Relaxed structures from a DFT study of an O vacancy holding one H in amorphous In-Zn oxide (In:Zn = 1:2)

They can include metastable forms and reference structures, such as a clean host or a free molecule. Learned potentials proposed many of the starting structures, and made any amorphous part.

A periodic cell (HIn24O83Zn48, charge +1), relaxed in r2SCAN:
156
Lattice="12.4378 0 0 0 12.4378 0 0 0 12.4378" pbc="T T T"
Zn 8.658 7.366 0.024
Zn 4.566 7.471 0.016
O 12.296 2.02 0.056
In 12.329 12.231 0.059
O 7.191 0.228 0.219
O 2.01 0.277 0.218
In 11.457 8.364 0.223
In 2.062 2.407 0.344
O 10.221 12.168 0.483
O 4.542 10.803 0.87
Zn 8.549 1.483 0.992
Zn 10.29 5.406 1.105
O 7.552 10.062 1.351
O 3.758 3.074 1.526
O 8.415 4.739 1.482
O 10.03 7.328 1.464
Zn 6.249 11.558 1.547
Zn 5.832 3.223 1.55
Zn 2.823 11.66 1.55
O 1.602 5.986 1.656
Zn 7.061 6.133 1.828
Zn 1.793 8.031 1.764
Zn 11.712 2.529 1.861
In 3.636 5.357 1.996
O 4.332 7.501 2.003
O 12.355 8.533 2.122
Zn 4.098 9.416 2.228
O 12.386 11.927 2.186
O 10.026 1.728 2.31
O 7.328 2.315 2.403
O 11.176 4.353 2.417
O 5.645 4.965 2.446
O 2.244 9.974 2.397
O 1.171 2.604 2.49
Zn 10.457 12.219 2.485
Zn 0.39 10.218 3.007
In 9.043 3.503 3.119
O 2.961 0.394 3.216
O 7.164 7.523 3.196
Zn 11.002 7.543 3.168
In 8.103 9.433 3.213
Zn 1.003 0.709 3.305
In 0.645 4.91 3.292
O 5.987 12.091 3.348
In 3.19 2.561 3.608
O 9.39 11.221 3.707
Zn 5.307 7.656 3.771
Zn 6.449 1.484 3.91
O 2.746 4.685 3.853
Zn 4.223 11.612 4.029
O 4.739 9.572 4.117
O 9.565 8.232 4.248
O 5.147 2.852 4.433
Zn 6.032 4.643 4.366
O 12.133 6.531 4.372
O 8.042 4.881 4.485
O 12.313 0.668 4.795
Zn 8.254 6.824 4.788
O 12.143 9.861 4.826
Zn 9.277 0.6 5.026
O 9.658 2.558 4.962
O 2.531 7.688 4.977
O 5.177 6.307 5.131
O 0.211 4.007 5.225
Zn 0.679 8.153 5.17
Zn 6.615 11.485 5.221
Zn 11.559 2.328 5.314
O 7.601 9.855 5.318
Zn 3.232 5.923 5.356
In 10.052 9.989 5.395
O 7.402 0.82 5.484
O 2.767 2.058 5.729
Zn 0.158 11.545 5.846
In 3.58 9.32 5.867
O 4.747 11.772 5.939
Zn 8.404 3.794 6.082
O 2.143 10.904 6.053
Zn 2.941 0.254 6.302
In 11.768 5.639 6.344
Zn 4.668 2.988 6.37
O 10.092 11.889 6.353
O 7.745 7.076 6.735
In 1.56 3.449 6.818
O 6.343 4.185 6.769
O 3.381 4.612 6.847
Zn 5.995 6.107 6.896
O 12.397 7.562 6.925
H 9.868 8.995 6.929
O 9.946 4.896 7.082
In 7.171 9.076 7.205
O 11.993 2.392 7.26
Zn 7.202 1.12 7.399
O 5.145 9.575 7.617
O 8.398 2.668 7.694
O 2.677 8.595 7.673
O 5.23 1.606 7.759
O 0.087 11.58 7.795
O 7.366 11.498 7.876
O 0.722 5.133 7.981
Zn 11.287 8.579 8.077
In 5.062 11.775 8.073
Zn 8.804 6.133 8.172
In 1.836 10.484 8.246
In 10.334 3.131 8.28
Zn 1.302 7.171 8.348
In 9.59 11.808 8.332
O 3.022 12.322 8.365
Zn 3.73 5.341 8.648
O 5.307 6.66 8.626
In 0.201 0.997 8.691
O 1.79 2.456 8.754
In 6.604 3.535 8.774
Zn 3.681 2.022 9.077
O 10.215 7.138 9.066
O 10.432 10.064 9.059
In 4.087 8.305 9.161
O 10.43 1.153 9.257
O 7.501 8.778 9.302
O 0.582 9.031 9.311
O 4.6 3.812 9.487
O 7.648 5.206 9.621
Zn 0.937 4.03 9.656
O 2.628 6.603 9.696
O 7.1 1.728 9.758
Zn 7.135 10.665 9.759
O 11.37 3.97 9.947
Zn 9.341 8.668 9.898
Zn 11.967 10.606 10.039
Zn 6.588 7.009 10.178
O 5.519 11.581 10.232
O 2.919 10.323 10.292
Zn 11.042 5.939 10.367
O 8.669 11.673 10.383
O 0.546 12.298 10.409
Zn 8.812 1.207 10.487
Zn 2.593 12.297 10.722
O 5.181 8.473 10.939
O 3.797 1.453 10.993
Zn 1.541 9.147 11.104
In 5.844 1.107 11.271
O 1.855 4.005 11.377
Zn 4.433 4.051 11.381
Zn 4.57 10.303 11.439
Zn 10.979 2.878 11.467
O 12.351 6.849 11.491
O 9.688 5.658 11.716
O 9.116 2.602 11.825
In 7.928 4.468 11.753
In 1.873 6.101 11.781
O 9.53 8.975 11.786
O 12.385 10.107 11.929
O 6.132 3.248 12.038
O 6.961 6.527 12.173
O 3.945 5.617 12.321
In 8.757 10.903 12.329
O 2.495 8.081 12.353

A periodic cell (HIn24O83Zn48, charge +1), relaxed in HSE06:
156
Lattice="12.4378 0 0 0 12.4378 0 0 0 12.4378" pbc="T T T"
Zn 8.701 7.339 0.003
O 12.262 2.031 0.085
In 12.325 12.241 0.07
O 7.179 0.232 0.21
O 1.992 0.33 0.241
In 11.467 8.37 0.215
In 1.997 2.446 0.399
O 10.231 12.147 0.481
O 4.54 10.805 0.86
Zn 8.515 1.501 0.991
Zn 10.28 5.402 1.139
O 7.583 10.081 1.363
O 3.724 3.087 1.533
Zn 5.815 3.236 1.549
O 8.411 4.731 1.494
O 10.056 7.324 1.453
Zn 6.25 11.549 1.537
Zn 2.833 11.685 1.541
O 1.588 5.971 1.659
Zn 7.048 6.133 1.81
Zn 1.788 8.023 1.755
Zn 11.679 2.525 1.888
In 3.615 5.355 1.984
O 4.294 7.505 1.996
O 12.356 8.537 2.109
Zn 4.084 9.426 2.227
O 12.383 11.935 2.19
O 9.99 1.716 2.319
O 7.308 2.331 2.41
O 11.171 4.346 2.448
O 5.62 4.982 2.43
O 2.239 9.987 2.369
O 1.151 2.612 2.514
Zn 10.447 12.208 2.474
Zn 0.393 10.219 2.998
In 9.027 3.493 3.128
O 2.964 0.408 3.22
O 7.159 7.533 3.18
Zn 11.016 7.551 3.17
In 8.115 9.43 3.214
Zn 1.004 0.705 3.317
In 0.638 4.91 3.305
O 5.98 12.085 3.34
In 3.182 2.57 3.617
O 9.403 11.194 3.706
O 2.737 4.69 3.842
Zn 5.3 7.658 3.756
Zn 6.435 1.476 3.904
Zn 4.222 11.618 4.036
O 4.712 9.567 4.12
O 9.565 8.232 4.237
Zn 6.028 4.644 4.34
O 5.138 2.856 4.423
O 12.134 6.523 4.384
O 8.035 4.873 4.481
O 12.327 0.668 4.816
Zn 8.245 6.825 4.774
O 12.147 9.855 4.828
Zn 9.294 0.601 5.038
O 9.673 2.563 4.961
O 2.534 7.691 5.029
O 5.185 6.303 5.12
O 0.23 4.013 5.243
Zn 0.676 8.143 5.192
Zn 6.621 11.483 5.207
Zn 11.576 2.332 5.327
Zn 3.244 5.916 5.347
O 7.592 9.844 5.309
In 10.061 9.983 5.388
O 7.415 0.815 5.462
O 2.762 2.064 5.724
In 3.577 9.328 5.875
Zn 0.171 11.534 5.857
O 4.763 11.773 5.942
Zn 8.419 3.797 6.083
O 2.16 10.905 6.061
Zn 2.963 0.263 6.317
Zn 4.676 2.995 6.366
In 11.788 5.627 6.359
O 10.103 11.872 6.354
O 7.748 7.072 6.727
In 1.573 3.446 6.826
O 6.353 4.172 6.785
O 3.384 4.607 6.846
Zn 6.009 6.09 6.88
O 12.395 7.546 6.943
H 9.822 9.013 6.925
O 9.966 4.894 7.088
In 7.189 9.066 7.19
O 11.994 2.401 7.277
Zn 7.196 1.137 7.367
O 5.171 9.566 7.602
O 5.239 1.599 7.746
O 8.403 2.671 7.697
O 2.702 8.629 7.701
O 0.127 11.591 7.811
O 7.382 11.518 7.869
O 0.739 5.122 7.98
Zn 11.307 8.574 8.105
In 5.081 11.77 8.063
Zn 8.818 6.135 8.166
In 10.33 3.122 8.274
In 1.868 10.507 8.267
In 9.582 11.801 8.319
O 3.058 12.319 8.348
Zn 1.319 7.186 8.354
Zn 3.74 5.325 8.65
O 5.322 6.641 8.618
In 0.19 1.001 8.691
O 1.791 2.44 8.747
In 6.611 3.535 8.78
O 10.443 10.079 9.046
Zn 3.693 2.006 9.074
O 10.21 7.146 9.079
In 4.123 8.277 9.133
O 10.412 1.136 9.229
O 7.506 8.774 9.282
O 0.598 9.055 9.306
O 4.611 3.804 9.491
O 7.659 5.19 9.625
Zn 0.924 4.003 9.65
O 2.641 6.598 9.689
Zn 7.143 10.663 9.736
O 7.099 1.743 9.765
O 11.356 3.956 9.934
Zn 9.344 8.698 9.888
Zn 11.981 10.627 10.031
Zn 6.597 6.99 10.179
O 5.529 11.571 10.208
O 2.889 10.389 10.331
Zn 11.033 5.933 10.373
O 8.669 11.653 10.392
O 0.522 12.338 10.425
Zn 8.809 1.194 10.476
Zn 2.571 12.339 10.757
O 5.154 8.465 10.926
O 3.831 1.442 10.981
Zn 1.542 9.173 11.107
In 5.855 1.095 11.254
O 1.8 4.001 11.397
Zn 4.441 4.028 11.389
Zn 4.564 10.311 11.415
Zn 10.965 2.89 11.47
O 12.347 6.855 11.484
O 9.704 5.609 11.731
O 9.104 2.591 11.82
In 7.934 4.457 11.76
In 1.854 6.089 11.771
O 9.54 8.971 11.783
O 12.376 10.117 11.927
O 6.141 3.249 12.046
O 6.996 6.514 12.16
O 3.919 5.6 12.313
O 2.467 8.06 12.338
In 8.772 10.897 12.33
Zn 4.492 7.472 12.433

A periodic cell (In24O84Zn48), relaxed in r2SCAN:
156
Lattice="12.4378 0 0 0 12.4378 0 0 0 12.4378" pbc="T T T"
Zn 8.698 7.315 0.024
O 12.298 2.034 0.058
In 12.352 12.239 0.062
O 7.215 0.204 0.172
O 2.022 0.318 0.241
In 11.509 8.346 0.202
In 2.05 2.438 0.356
O 10.241 12.149 0.417
O 4.562 10.791 0.827
Zn 8.557 1.476 0.922
Zn 10.332 5.359 1.063
O 7.541 10.024 1.26
O 8.441 4.697 1.422
O 10.087 7.267 1.445
O 3.768 3.069 1.507
Zn 5.841 3.195 1.507
Zn 6.274 11.541 1.499
Zn 2.872 11.662 1.515
O 1.624 5.973 1.644
Zn 7.077 6.083 1.777
Zn 1.79 8.006 1.751
Zn 11.732 2.529 1.873
In 3.663 5.348 1.968
O 4.406 7.464 1.957
O 12.37 8.516 2.124
Zn 4.086 9.365 2.132
O 12.364 11.944 2.2
O 10.033 1.727 2.257
O 2.249 9.979 2.339
O 7.348 2.295 2.353
O 11.203 4.353 2.421
O 5.668 4.929 2.414
Zn 10.42 12.218 2.408
O 1.19 2.612 2.481
Zn 0.409 10.217 2.975
In 9.05 3.493 3.076
O 7.198 7.47 3.134
In 8.084 9.397 3.127
O 2.999 0.393 3.18
Zn 11.02 7.515 3.161
Zn 1.044 0.693 3.271
In 0.671 4.925 3.299
O 5.993 12.1 3.285
In 3.211 2.558 3.594
O 9.338 11.207 3.576
Zn 5.353 7.667 3.737
O 2.776 4.687 3.831
Zn 6.463 1.475 3.862
O 4.705 9.552 4.024
Zn 4.244 11.572 3.955
O 9.579 8.233 4.214
Zn 6.042 4.639 4.344
O 5.173 2.842 4.388
O 8.058 4.868 4.434
O 12.161 6.544 4.393
Zn 8.277 6.816 4.75
O 12.144 9.874 4.796
O 0.113 0.741 4.877
O 9.717 2.588 4.918
Zn 9.281 0.674 5.039
O 2.532 7.701 4.98
O 5.185 6.312 5.087
O 7.485 9.805 5.141
O 0.249 4.024 5.223
Zn 0.689 8.183 5.203
In 10.041 10.063 5.238
Zn 6.625 11.479 5.16
Zn 11.608 2.327 5.29
Zn 3.241 5.937 5.339
O 7.409 0.812 5.447
O 2.829 2.059 5.716
In 3.638 9.336 5.837
Zn 0.135 11.547 5.853
O 4.74 11.71 5.877
Zn 8.433 3.826 6.044
O 2.141 10.872 6.035
Zn 2.934 0.227 6.236
O 10.251 11.974 6.223
Zn 4.692 2.96 6.332
In 11.81 5.655 6.369
O 6.343 4.179 6.708
O 7.766 7 6.682
In 1.588 3.435 6.804
O 3.393 4.612 6.812
Zn 6.002 6.108 6.853
O 12.363 7.621 6.963
O 9.984 4.874 7.059
In 7.387 9.068 7.133
O 9.495 9.422 7.121
O 12.025 2.4 7.24
Zn 7.279 1.08 7.403
O 8.405 2.679 7.625
O 2.753 8.606 7.648
O 5.277 9.532 7.564
O 5.278 1.585 7.714
O 0.096 11.523 7.812
O 7.404 11.514 7.81
O 0.756 5.149 7.98
Zn 11.109 8.592 8.004
In 5.117 11.743 7.998
Zn 8.816 6.099 8.138
In 10.337 3.078 8.242
In 1.897 10.485 8.24
In 9.696 11.518 8.188
O 3.08 12.317 8.286
Zn 1.286 7.26 8.405
Zn 3.724 5.317 8.623
O 5.341 6.587 8.608
In 0.18 0.965 8.661
O 1.801 2.421 8.73
In 6.598 3.513 8.71
Zn 3.699 1.956 9.014
O 10.423 1.04 9.109
O 10.206 7.087 9.063
In 4.192 8.274 9.079
O 7.525 8.704 9.323
O 10.585 10.009 9.303
O 4.596 3.771 9.435
O 0.764 9.025 9.386
Zn 0.949 3.998 9.625
O 7.667 5.154 9.587
O 7.149 1.725 9.703
O 2.665 6.598 9.673
Zn 7.155 10.603 9.678
O 11.384 3.917 9.909
Zn 9.359 8.63 9.928
Zn 6.65 6.988 10.135
Zn 12.142 10.579 10.107
O 5.57 11.57 10.164
Zn 11.071 5.902 10.334
O 2.967 10.428 10.326
O 8.675 11.6 10.316
Zn 8.871 1.117 10.356
O 0.589 12.339 10.419
Zn 2.62 12.339 10.755
O 5.189 8.461 10.902
O 3.848 1.455 10.96
Zn 1.687 9.183 11.149
In 5.898 1.081 11.202
O 1.868 3.993 11.349
Zn 4.425 3.983 11.334
Zn 4.637 10.305 11.389
Zn 10.979 2.871 11.456
O 12.37 6.796 11.488
O 9.122 2.536 11.733
In 7.949 4.418 11.691
O 9.718 5.596 11.682
In 1.915 6.097 11.732
O 9.576 8.928 11.823
O 6.148 3.217 11.998
O 0.07 10.101 12.015
O 6.989 6.502 12.136
O 3.975 5.57 12.284
In 8.774 10.874 12.261
Zn 4.64 7.411 12.405
O 2.556 8.044 12.371

A periodic cell (HIn24O83Zn48, charge -1), relaxed in r2SCAN:
156
Lattice="12.4378 0 0 0 12.4378 0 0 0 12.4378" pbc="T T T"
O 0.012 2.011 0.073
In 2.275 2.295 0.079
Zn 4.51 7.543 0.069
In 11.469 8.343 0.194
In -0.001 12.255 0.17
O 2.113 0.167 0.252
O 10.335 12.043 0.455
O 6.491 0.875 0.715
O 4.603 10.67 0.885
Zn 8.4 1.575 1.022
O 7.686 10.044 0.987
Zn 10.308 5.481 1.132
Zn 5.856 2.914 1.409
Zn 6.382 11.483 1.36
O 3.744 2.983 1.484
O 8.54 4.707 1.467
O 9.845 7.544 1.468
O 1.657 5.908 1.647
Zn 2.962 11.626 1.621
Zn 7.047 5.96 1.721
Zn 11.763 2.519 1.822
Zn 1.855 7.949 1.79
In 3.699 5.273 1.965
O 4.314 7.454 2.054
O 12.374 8.407 2.091
O 10.061 1.69 2.252
O 5.675 4.768 2.333
Zn 4.119 9.393 2.331
O 12.329 11.943 2.348
O 11.245 4.393 2.375
O 2.239 9.906 2.397
Zn 10.308 12.186 2.416
In 8.496 8.951 2.547
O 7.426 2.454 2.566
O 1.124 2.568 2.716
Zn 0.382 10.154 2.928
In 9.174 3.518 3.125
O 7.187 7.412 3.068
Zn 11.117 7.384 3.163
O 6.181 12.004 3.245
O 3.069 0.318 3.272
In 0.743 4.788 3.29
O 9.288 10.829 3.345
Zn 1.053 0.655 3.374
In 3.217 2.502 3.591
O 2.849 4.656 3.845
Zn 5.392 7.66 3.798
Zn 6.491 1.453 3.88
Zn 4.534 11.624 4.101
Zn 6.09 4.552 4.242
O 9.63 7.968 4.224
O 4.775 9.504 4.184
O 5.178 2.792 4.444
O 12.258 6.442 4.359
O 8.059 4.866 4.475
Zn 7.51 11.402 4.518
O 12.034 9.755 4.714
Zn 8.161 6.808 4.828
O 9.954 2.735 4.927
O 2.561 7.681 5.041
O 5.284 6.223 5.093
In 9.959 9.832 5.132
O 0.423 0.666 5.182
Zn 0.696 8.13 5.187
O 0.315 3.975 5.253
Zn 3.319 5.919 5.319
O 7.835 9.733 5.339
O 7.478 0.716 5.366
Zn 11.771 2.248 5.383
Zn 9.327 1.115 5.749
O 2.814 2.076 5.729
In 3.48 9.409 5.904
Zn 12.321 11.399 5.876
O 4.18 11.617 5.947
Zn 2.458 0.187 6.09
Zn 8.459 3.853 6.091
O 10.077 11.791 6.112
O 1.749 10.689 6.166
Zn 4.651 2.964 6.344
In 11.765 5.548 6.298
In 1.628 3.425 6.834
O 6.479 4.167 6.829
O 7.707 7.166 6.769
O 3.453 4.633 6.854
Zn 6.022 6.093 6.92
O 12.412 7.464 6.9
O 9.919 4.936 7.055
In 7.023 9.251 7.135
H 10.491 9.371 7.142
Zn 7.079 1.031 7.323
O 8.639 2.289 7.339
O 11.88 2.447 7.355
O 5.015 9.471 7.61
O 5.109 1.635 7.748
O 2.547 8.561 7.748
O 6.856 11.594 7.687
O 0.764 5.091 7.926
O 12.149 11.573 7.898
In 4.765 11.809 7.957
Zn 1.446 6.95 8.144
In 9.97 11.108 8.069
Zn 8.743 6.12 8.184
Zn 11.391 8.391 8.216
In 1.606 10.435 8.285
O 2.728 12.261 8.385
In 10.195 3.285 8.457
Zn 3.811 5.34 8.659
O 5.367 6.644 8.701
O 8.351 9.753 8.688
In 0.097 1.039 8.768
O 1.779 2.464 8.752
In 6.648 3.415 8.758
O 10.236 7.12 9.036
Zn 3.662 2.119 9.111
In 4.022 8.295 9.192
O 8.317 4.523 9.436
O 0.283 9.191 9.406
O 4.697 3.837 9.5
O 7.172 1.615 9.596
Zn 0.924 4.031 9.648
Zn 7.168 11.147 9.554
O 10.612 1.573 9.665
O 2.634 6.557 9.687
Zn 8.778 8.217 9.795
O 11.447 4.11 10.036
O 10.109 11.312 10.077
O 5.284 11.609 10.113
Zn 6.628 7.205 10.266
O 2.886 10.163 10.25
Zn 11.879 10.726 10.289
Zn 8.913 1.042 10.429
Zn 11.101 5.99 10.378
O 0.631 12.342 10.452
Zn 2.635 12.23 10.593
O 3.761 1.449 10.969
O 5.191 8.47 10.956
O 7.756 12.042 11.124
In 5.902 1.035 11.179
Zn 1.508 9.125 11.16
Zn 11.062 2.656 11.338
O 1.894 4 11.325
Zn 4.734 4.279 11.355
Zn 4.586 10.316 11.411
O 12.426 6.899 11.48
O 9.715 8.802 11.488
In 8.125 4.355 11.689
O 9.771 5.731 11.755
In 1.896 6.048 11.786
O 9.161 2.487 11.881
O 6.265 3.289 11.9
In 9.085 10.738 11.964
O 6.964 6.315 12.146
O 0.047 10.11 12.094
Zn 8.625 7.315 12.197
O 3.974 5.659 12.313
O 2.506 8.035 12.361

A periodic cell (HIn24O83Zn48, charge -1), relaxed in HSE06:
156
Lattice="12.4378 0 0 0 12.4378 0 0 0 12.4378" pbc="T T T"
O 0.011 2.015 0.084
In 2.274 2.299 0.063
Zn 4.481 7.523 0.057
In 11.473 8.35 0.185
In 0.01 12.261 0.175
O 2.108 0.187 0.253
O 10.363 12.024 0.44
O 6.491 0.867 0.698
O 4.605 10.667 0.885
Zn 8.38 1.603 1.014
O 7.715 10.063 0.988
Zn 10.285 5.49 1.159
Zn 5.843 2.932 1.41
Zn 6.379 11.48 1.368
O 3.712 2.983 1.485
O 8.533 4.696 1.482
O 9.856 7.546 1.467
Zn 2.968 11.634 1.609
O 1.646 5.897 1.653
Zn 7.038 5.955 1.72
Zn 11.756 2.527 1.828
Zn 1.839 7.941 1.775
In 3.678 5.269 1.962
O 4.301 7.449 2.049
O 12.367 8.413 2.078
O 10.042 1.69 2.239
O 5.65 4.778 2.329
Zn 4.103 9.385 2.326
O 12.335 11.949 2.347
O 11.241 4.396 2.388
O 2.235 9.909 2.377
Zn 10.312 12.184 2.394
In 8.508 8.948 2.527
O 7.41 2.461 2.568
O 1.099 2.574 2.765
Zn 0.383 10.155 2.919
In 9.167 3.503 3.13
O 7.191 7.427 3.057
Zn 11.132 7.407 3.183
O 3.069 0.325 3.267
In 0.732 4.786 3.301
O 9.286 10.825 3.335
O 6.171 11.999 3.256
Zn 1.055 0.653 3.387
In 3.201 2.507 3.592
O 2.837 4.657 3.836
Zn 5.389 7.659 3.784
Zn 6.484 1.448 3.879
Zn 4.52 11.617 4.108
Zn 6.091 4.547 4.229
O 9.623 7.988 4.21
O 4.752 9.498 4.182
O 5.164 2.79 4.433
O 12.255 6.435 4.374
O 8.064 4.857 4.475
Zn 7.513 11.406 4.518
O 12.027 9.748 4.71
Zn 8.163 6.81 4.813
O 9.962 2.715 4.918
O 5.292 6.221 5.082
O 2.566 7.682 5.08
In 9.956 9.846 5.113
O 0.434 0.655 5.198
Zn 0.699 8.128 5.213
O 0.327 3.983 5.273
Zn 3.331 5.913 5.308
O 7.483 0.724 5.362
Zn 11.79 2.255 5.392
O 7.851 9.752 5.362
O 2.807 2.081 5.723
Zn 9.325 1.111 5.768
In 3.486 9.406 5.915
Zn 12.331 11.386 5.883
O 4.166 11.603 5.956
Zn 2.454 0.184 6.104
Zn 8.474 3.851 6.095
O 10.086 11.782 6.119
O 1.747 10.659 6.179
Zn 4.647 2.962 6.335
In 11.783 5.54 6.313
In 1.643 3.426 6.836
O 6.49 4.158 6.84
O 7.711 7.165 6.762
O 3.456 4.629 6.853
Zn 6.036 6.086 6.907
O 12.418 7.447 6.917
O 9.941 4.929 7.06
In 7.033 9.244 7.136
H 10.51 9.374 7.14
Zn 7.056 1.043 7.307
O 8.642 2.287 7.35
O 11.872 2.44 7.365
O 5.032 9.453 7.599
O 5.096 1.631 7.739
O 6.83 11.608 7.682
O 2.564 8.569 7.77
O 0.782 5.082 7.921
O 12.166 11.576 7.906
In 4.763 11.806 7.957
Zn 1.462 6.948 8.149
In 10.002 11.082 8.058
Zn 8.759 6.119 8.184
Zn 11.412 8.378 8.239
In 1.618 10.431 8.289
O 2.737 12.244 8.378
In 10.199 3.279 8.453
O 1.776 2.451 8.739
Zn 3.821 5.334 8.658
O 5.364 6.637 8.685
O 8.361 9.775 8.655
In 0.083 1.038 8.768
In 6.651 3.428 8.764
O 10.235 7.125 9.046
Zn 3.667 2.124 9.111
In 4.04 8.277 9.178
O 8.309 4.524 9.441
O 0.299 9.204 9.408
O 4.709 3.837 9.505
Zn 7.176 11.169 9.536
O 7.146 1.633 9.605
Zn 0.914 4.016 9.637
O 10.606 1.576 9.664
O 2.641 6.549 9.689
Zn 8.787 8.254 9.787
O 11.439 4.106 10.024
O 10.12 11.287 10.053
O 5.29 11.615 10.116
Zn 6.63 7.213 10.265
O 2.887 10.189 10.263
Zn 11.896 10.74 10.294
Zn 8.895 1.077 10.424
Zn 11.084 5.982 10.392
O 0.626 12.369 10.457
Zn 2.628 12.238 10.582
O 5.165 8.457 10.947
O 3.765 1.454 10.968
O 7.778 12.047 11.106
In 5.898 1.027 11.177
Zn 1.522 9.142 11.164
Zn 11.062 2.652 11.336
O 1.867 3.996 11.326
Zn 4.748 4.279 11.359
Zn 4.594 10.309 11.403
O 12.413 6.886 11.498
O 9.721 8.816 11.502
In 8.123 4.365 11.694
O 9.764 5.715 11.77
In 1.881 6.038 11.784
O 9.156 2.505 11.877
O 6.275 3.299 11.915
In 9.097 10.751 11.95
O 0.055 10.112 12.096
O 6.971 6.312 12.151
Zn 8.638 7.311 12.189
O 3.95 5.64 12.316
O 2.487 8.013 12.352

A periodic cell (In24O84Zn48), relaxed in r2SCAN:
156
Lattice="12.4378 0 0 0 12.4378 0 0 0 12.4378" pbc="T T T"
O 12.306 1.91 0.116
O 2.309 8.065 0.073
In 0.066 12.169 0.057
O 2.193 0.189 0.215
In 2.116 2.375 0.222
O 10.332 12.098 0.194
In 11.594 8.375 0.307
O 6.522 0.851 0.783
O 7.642 10.088 0.96
O 4.545 10.816 0.963
Zn 8.317 1.599 1.131
Zn 10.255 5.475 1.158
O 8.437 4.786 1.501
Zn 6.385 11.503 1.539
O 3.674 3.066 1.566
Zn 5.821 3.068 1.592
O 9.944 7.473 1.556
O 1.509 5.873 1.685
Zn 6.934 6.051 1.663
Zn 11.579 2.452 1.839
Zn 2.962 11.806 1.833
In 3.591 5.275 1.949
O 4.143 7.483 2.014
Zn 1.925 7.857 2.131
Zn 10.355 11.928 2.112
O 0.006 8.456 2.227
Zn 4.132 9.451 2.241
O 12.375 11.873 2.171
O 11.065 4.284 2.417
O 5.587 4.924 2.429
O 9.961 1.45 2.453
In 8.477 8.966 2.489
O 1.017 2.695 2.577
O 7.398 2.49 2.671
O 2.377 10.147 2.893
O 7.181 7.436 3.042
Zn 0.407 10.203 3.03
Zn 0.83 0.801 3.242
In 9.028 3.687 3.211
Zn 10.996 7.511 3.235
O 9.584 10.591 3.17
In 0.595 4.793 3.302
O 2.77 0.552 3.431
O 6.455 11.973 3.399
In 3.12 2.654 3.642
Zn 5.35 7.496 3.654
Zn 6.482 1.345 3.939
O 2.721 4.752 3.877
O 4.838 9.308 4.087
O 5.119 2.769 4.32
O 9.485 8.057 4.33
Zn 9.953 0.884 4.399
Zn 5.927 4.564 4.361
O 11.99 6.368 4.378
O 2.259 7.773 4.449
O 7.906 4.873 4.609
O 11.999 0.772 4.678
Zn 5.84 10.81 4.73
Zn 8.126 6.79 4.821
O 11.961 9.808 4.811
O 9.755 2.76 4.988
O 5.111 6.256 5.084
Zn 0.463 8.076 5.066
Zn 3.139 6.174 5.216
In 3.078 9.629 5.182
In 9.811 9.951 5.18
O 0.333 4.038 5.345
Zn 2.928 0.234 5.429
Zn 11.653 2.482 5.501
O 7.518 10.089 5.58
Zn 12.288 11.597 5.682
O 2.841 2.176 5.802
O 9.718 12.039 5.833
O 6.898 1.274 5.888
O 1.742 11.135 5.867
O 4.398 11.456 5.925
Zn 7.729 12.017 5.971
Zn 8.311 3.698 6.125
Zn 5.068 2.435 6.249
In 11.672 5.572 6.384
O 6.088 4.169 6.809
O 7.687 7.081 6.771
In 1.751 3.648 6.897
Zn 5.887 6.161 6.861
O 0.075 7.463 6.865
O 2.871 5.469 7.008
O 9.898 4.848 7.131
O 2.892 8.907 7.267
O 9.773 9.553 7.295
O 11.992 2.299 7.392
In 7.49 9.103 7.406
O 12.081 11.65 7.665
O 8.3 2.831 7.838
Zn 7.093 1.223 7.945
Zn 11.311 8.498 7.948
In 1.553 10.383 7.938
O 4.949 1.463 7.953
Zn 1.486 6.791 8.049
In 4.519 11.847 8.02
O 7.793 11.808 8.03
O 0.455 5.038 8.116
In 9.944 11.754 8.078
Zn 8.803 6.143 8.176
O 5.568 10.039 8.305
In 10.297 3.047 8.359
O 2.479 12.22 8.466
In 0.584 0.916 8.561
O 5.336 6.928 8.579
O 1.872 2.614 8.772
In 6.587 3.819 8.826
Zn 3.804 5.656 8.772
O 10.278 7.133 9.009
In 4.066 8.586 9.053
O 0.299 9.216 9.134
O 10.19 1.127 9.341
Zn 3.715 2.302 9.251
O 4.6 4.095 9.472
O 7.639 8.805 9.497
Zn 6.869 10.786 9.612
Zn 0.745 3.964 9.737
O 7.681 5.377 9.671
O 2.561 6.955 9.653
O 6.891 1.963 9.841
Zn 9.552 8.757 9.778
O 10.022 10.674 9.896
O 11.21 3.876 10.069
Zn 6.562 7.21 10.24
O 2.853 10.035 10.17
Zn 11.907 10.679 10.16
Zn 11.05 5.901 10.339
O 4.725 11.956 10.365
O 0.565 12.342 10.391
Zn 8.595 1.136 10.453
Zn 2.619 12.04 10.619
Zn 1.48 8.875 10.923
O 7.556 11.951 10.946
O 5.117 8.524 10.998
O 3.783 2.112 11.219
In 5.712 1.135 11.37
Zn 10.908 2.518 11.414
Zn 4.487 4.046 11.446
O 12.337 6.943 11.401
O 1.54 4.053 11.464
Zn 4.509 10.32 11.509
O 9.757 8.81 11.741
In 7.993 4.456 11.759
O 9.747 5.671 11.754
O 9.041 2.483 11.921
In 1.742 6.075 11.901
O 0.103 10.058 11.943
In 8.966 10.773 11.889
O 6.201 3.451 12.131
O 7.004 6.542 12.156
Zn 8.708 7.335 12.248
O 3.833 5.63 12.278
Zn 4.288 7.55 12.409
